Relaxed structures from a DFT study of these cases:
- As in place of one Rh atom 0.2 Å below the Al/Rh-terminated RhAl(110) surface
- As in place of one Rh atom 2.3 Å below the Al/Rh-terminated RhAl(110) surface
- As in place of one Rh atom 4.3 Å below the Al/Rh-terminated RhAl(110) surface

They can include metastable forms, forms that only their symmetry keeps from distorting, and reference structures, such as a clean host or a free molecule. Many lattices were held, and may come from another functional. Learned potentials proposed many of the starting structures, and made any amorphous part.

A slab (36 Al, 1 As and 35 Rh atoms), relaxed in rev-vdW-DF2 with the first 24 atoms held:
72
Lattice="8.9631 0 0 -2.9877 8.4505 0 0 0 24.1" pbc="T T F"
Rh 4.482 0 5.5
Al 1.992 0.704 5.5
Rh -0.498 1.408 5.5
Al 5.975 2.113 5.5
Rh 3.486 2.817 5.5
Al 0.996 3.521 5.5
Rh -1.494 4.225 5.5
Al 4.979 4.929 5.5
Rh 2.49 5.634 5.5
Al 0 6.338 5.5
Rh -2.49 7.042 5.5
Al 3.984 7.746 5.5
Al 0 0 7.613
Rh 6.473 0.704 7.613
Al 3.984 1.408 7.613
Rh 1.494 2.113 7.613
Al -0.996 2.817 7.613
Rh 5.477 3.521 7.613
Al 2.988 4.225 7.613
Rh 0.498 4.929 7.613
Al -1.992 5.634 7.613
Rh 4.482 6.338 7.613
Al 1.992 7.042 7.613
Rh -0.498 7.746 7.613
Rh 4.483 0 9.718
Al 1.991 0.704 9.721
Rh 8.464 1.408 9.721
Al 5.972 2.111 9.711
Rh 3.476 2.813 9.712
Al 0.994 3.523 9.717
Rh -1.492 4.224 9.722
Al 4.98 4.93 9.708
Rh 2.49 5.634 9.722
Al 0.002 6.337 9.72
Rh -2.482 7.046 9.709
Al 3.987 7.748 9.711
Al 0.008 0.003 11.845
Rh 6.472 0.704 11.823
Al 3.974 1.406 11.846
Rh 1.487 2.12 11.826
Al 7.964 2.816 11.842
Rh 5.458 3.512 11.802
Al 2.987 4.224 11.839
Rh 0.501 4.928 11.828
Al -1.986 5.632 11.834
Rh 4.502 6.345 11.802
Al 1.993 7.039 11.838
Rh -0.495 7.743 11.821
Rh -0.485 1.419 13.917
Rh 3.461 2.814 13.915
Rh -1.477 4.23 13.884
Rh 2.48 5.631 13.888
Rh -2.47 7.036 13.899
Rh 1.486 8.434 13.9
Al 1.988 0.713 13.961
Al 5.965 2.111 13.962
Al 0.979 3.571 14.049
Al 4.978 4.929 13.951
Al 0.019 6.288 14.048
Al 3.996 7.747 13.957
Rh 5.498 3.529 15.943
Rh 4.471 6.34 15.948
Rh -0.51 7.784 15.946
Rh 6.463 0.69 15.957
Rh 1.47 2.17 16.038
Al 8.943 0.004 16.143
Al 3.996 1.432 16.139
Al -1.982 5.621 16.091
Al 1.984 7.009 16.096
Al 7.91 2.8 16.171
Al 3.051 4.251 16.172
As 0.781 4.162 17.418

A slab (36 Al, 1 As and 35 Rh atoms), relaxed in rev-vdW-DF2 with the first 24 atoms held:
72
Lattice="8.9631 0 0 -2.9877 8.4505 0 0 0 24.1" pbc="T T F"
Rh 4.482 0 5.5
Al 1.992 0.704 5.5
Rh -0.498 1.408 5.5
Al 5.975 2.113 5.5
Rh 3.486 2.817 5.5
Al 0.996 3.521 5.5
Rh -1.494 4.225 5.5
Al 4.979 4.929 5.5
Rh 2.49 5.634 5.5
Al 0 6.338 5.5
Rh -2.49 7.042 5.5
Al 3.984 7.746 5.5
Al 0 0 7.613
Rh 6.473 0.704 7.613
Al 3.984 1.408 7.613
Rh 1.494 2.113 7.613
Al -0.996 2.817 7.613
Rh 5.477 3.521 7.613
Al 2.988 4.225 7.613
Rh 0.498 4.929 7.613
Al -1.992 5.634 7.613
Rh 4.482 6.338 7.613
Al 1.992 7.042 7.613
Rh -0.498 7.746 7.613
Rh 4.482 0.001 9.726
Al 2.001 0.707 9.718
Rh -0.498 1.408 9.728
Al 5.967 2.108 9.718
Rh 3.485 2.815 9.724
Al 0.992 3.522 9.71
Rh 7.446 4.215 9.705
Al 4.978 4.932 9.71
Rh 2.49 5.635 9.732
Al 0.003 6.336 9.712
Rh -2.466 7.051 9.705
Al 3.986 7.746 9.713
Al 0.012 0.003 11.832
Rh 6.463 0.694 11.835
Rh 1.502 2.122 11.834
Al 7.953 2.809 11.832
Rh 5.462 3.523 11.836
Al 2.981 4.247 11.847
Rh 0.484 4.92 11.804
Al -1.989 5.634 11.823
Rh 4.499 6.346 11.803
Rh -0.483 7.745 11.837
Al 3.982 1.412 11.877
Al 2 7.017 11.869
Rh 8.458 1.398 13.906
Rh 3.464 2.872 13.933
Rh -1.469 4.219 13.897
Rh 6.458 7.047 13.898
Rh 1.5 8.436 13.925
Al 2 0.71 13.987
Al 5.964 2.112 13.988
Al 0.943 3.45 13.97
Al 5.074 4.917 13.968
Al -0.058 6.35 13.971
Al 4.009 7.781 13.972
As 2.511 5.569 14.353
Rh 6.464 0.685 15.985
Rh 1.496 2.12 15.99
Rh 5.471 3.527 15.982
Rh 0.579 4.945 15.982
Rh 4.41 6.3 15.983
Rh -0.487 7.736 15.978
Al 3.982 1.409 16.196
Al 7.96 2.821 16.164
Al -1.985 5.63 16.154
Al 5.978 8.434 16.159
Al 3.034 4.091 16.612
Al 1.952 7.154 16.553

A slab (36 Al, 1 As and 35 Rh atoms), relaxed in rev-vdW-DF2 with the first 24 atoms held:
72
Lattice="8.9631 0 0 -2.9877 8.4505 0 0 0 24.1" pbc="T T F"
Rh 4.482 0 5.5
Al 1.992 0.704 5.5
Rh -0.498 1.408 5.5
Al 5.975 2.113 5.5
Rh 3.486 2.817 5.5
Al 0.996 3.521 5.5
Rh -1.494 4.225 5.5
Al 4.979 4.929 5.5
Rh 2.49 5.634 5.5
Al 0 6.338 5.5
Rh -2.49 7.042 5.5
Al 3.984 7.746 5.5
Al 0 0 7.613
Rh 6.473 0.704 7.613
Al 3.984 1.408 7.613
Rh 1.494 2.113 7.613
Al -0.996 2.817 7.613
Rh 5.477 3.521 7.613
Al 2.988 4.225 7.613
Rh 0.498 4.929 7.613
Al -1.992 5.634 7.613
Rh 4.482 6.338 7.613
Al 1.992 7.042 7.613
Rh -0.498 7.746 7.613
Al 2 0.708 9.715
Rh 8.462 1.408 9.726
Al 5.965 2.11 9.715
Rh 3.481 2.822 9.726
Al 0.995 3.521 9.71
Rh 7.453 4.218 9.707
Al 4.977 4.93 9.708
Rh 2.49 5.637 9.729
Al 0.002 6.337 9.709
Rh -2.47 7.051 9.71
Al 3.984 7.747 9.71
Rh 1.496 8.442 9.727
Al 0.016 0.005 11.831
Rh 6.461 0.693 11.83
Al 3.989 1.389 11.834
Rh 1.498 2.121 11.823
Al 7.954 2.814 11.833
Rh 5.461 3.523 11.819
Rh 0.485 4.927 11.804
Al 6.966 5.63 11.826
Rh 4.495 6.349 11.806
Rh -0.481 7.743 11.835
Al 2.962 4.293 11.891
Al 2.01 6.988 11.908
Rh 8.454 1.4 13.894
Rh 3.483 2.819 13.854
Al 1.01 3.574 13.931
Rh 7.448 4.218 13.887
Al 4.915 4.962 13.934
Al 0.01 6.305 13.941
Rh -2.468 7.046 13.904
Al 3.994 7.725 13.937
Al 1.993 0.694 13.973
Al 5.977 2.105 13.967
Rh 1.513 8.403 13.957
Rh 1.465 2.151 15.928
Rh 5.455 3.563 15.93
Rh 4.509 6.369 15.948
As 2.051 6.743 15.887
Rh 6.427 0.679 16.023
Al 3.911 1.572 16.027
Rh 0.424 4.883 15.958
Rh -0.434 7.759 16.023
Al 0.043 0.021 16.125
Al 7.906 2.756 16.131
Al 2.984 4.208 16.068
Al 6.962 5.657 16.1
Al 1.682 8.33 17.826

A slab (36 Al, 1 As and 35 Rh atoms), relaxed in rev-vdW-DF2 with the first 24 atoms held:
72
Lattice="8.9631 0 0 -2.9877 8.4505 0 0 0 24.1" pbc="T T F"
Rh 4.482 0 5.5
Al 1.992 0.704 5.5
Rh -0.498 1.408 5.5
Al 5.975 2.113 5.5
Rh 3.486 2.817 5.5
Al 0.996 3.521 5.5
Rh -1.494 4.225 5.5
Al 4.979 4.929 5.5
Rh 2.49 5.634 5.5
Al 0 6.338 5.5
Rh -2.49 7.042 5.5
Al 3.984 7.746 5.5
Al 0 0 7.613
Rh 6.473 0.704 7.613
Al 3.984 1.408 7.613
Rh 1.494 2.113 7.613
Al -0.996 2.817 7.613
Rh 5.477 3.521 7.613
Al 2.988 4.225 7.613
Rh 0.498 4.929 7.613
Al -1.992 5.634 7.613
Rh 4.482 6.338 7.613
Al 1.992 7.042 7.613
Rh -0.498 7.746 7.613
Al 1.991 0.706 9.741
Rh -0.488 1.413 9.738
Al 5.967 2.107 9.713
Rh 3.477 2.814 9.739
Al 0.997 3.524 9.694
Rh 7.445 4.215 9.709
Al 4.98 4.93 9.709
Rh 2.514 5.644 9.709
Al -0.001 6.335 9.7
Rh -2.481 7.046 9.739
Al 3.991 7.751 9.713
Rh 1.483 8.446 9.739
Rh 6.472 0.702 11.844
Al 7.922 2.752 11.845
Rh 5.499 3.511 11.843
Al 3.08 4.209 11.845
Al 6.888 5.651 11.844
Rh 4.462 6.348 11.843
Al 2.029 7.101 11.847
Al 0.008 0.004 11.867
Al 3.975 1.407 11.867
Rh 1.484 2.147 11.864
Rh -0.494 7.728 11.862
As 0.502 4.916 12.079
Rh -0.492 1.407 13.934
Rh 3.483 2.815 13.932
Rh -1.447 4.241 13.899
Rh 2.447 5.613 13.9
Rh -2.485 7.043 13.93
Rh 1.488 8.45 13.933
Al 5.982 2.118 14.008
Al 4.982 4.929 14.004
Al 3.978 7.738 14.008
Al 1.992 0.704 14.053
Al 1.026 3.432 14.188
Al -0.028 6.424 14.179
Rh 6.474 0.703 15.992
Rh 5.488 3.529 15.989
Rh 4.473 6.328 15.989
Rh 1.51 2.074 16.102
Rh 0.498 4.93 16.071
Rh -0.512 7.781 16.098
Al 4.006 1.418 16.223
Al 7.963 2.813 16.241
Al 2.993 4.221 16.239
Al 6.968 5.635 16.237
Al 1.998 7.043 16.237
Al 5.954 8.438 16.223
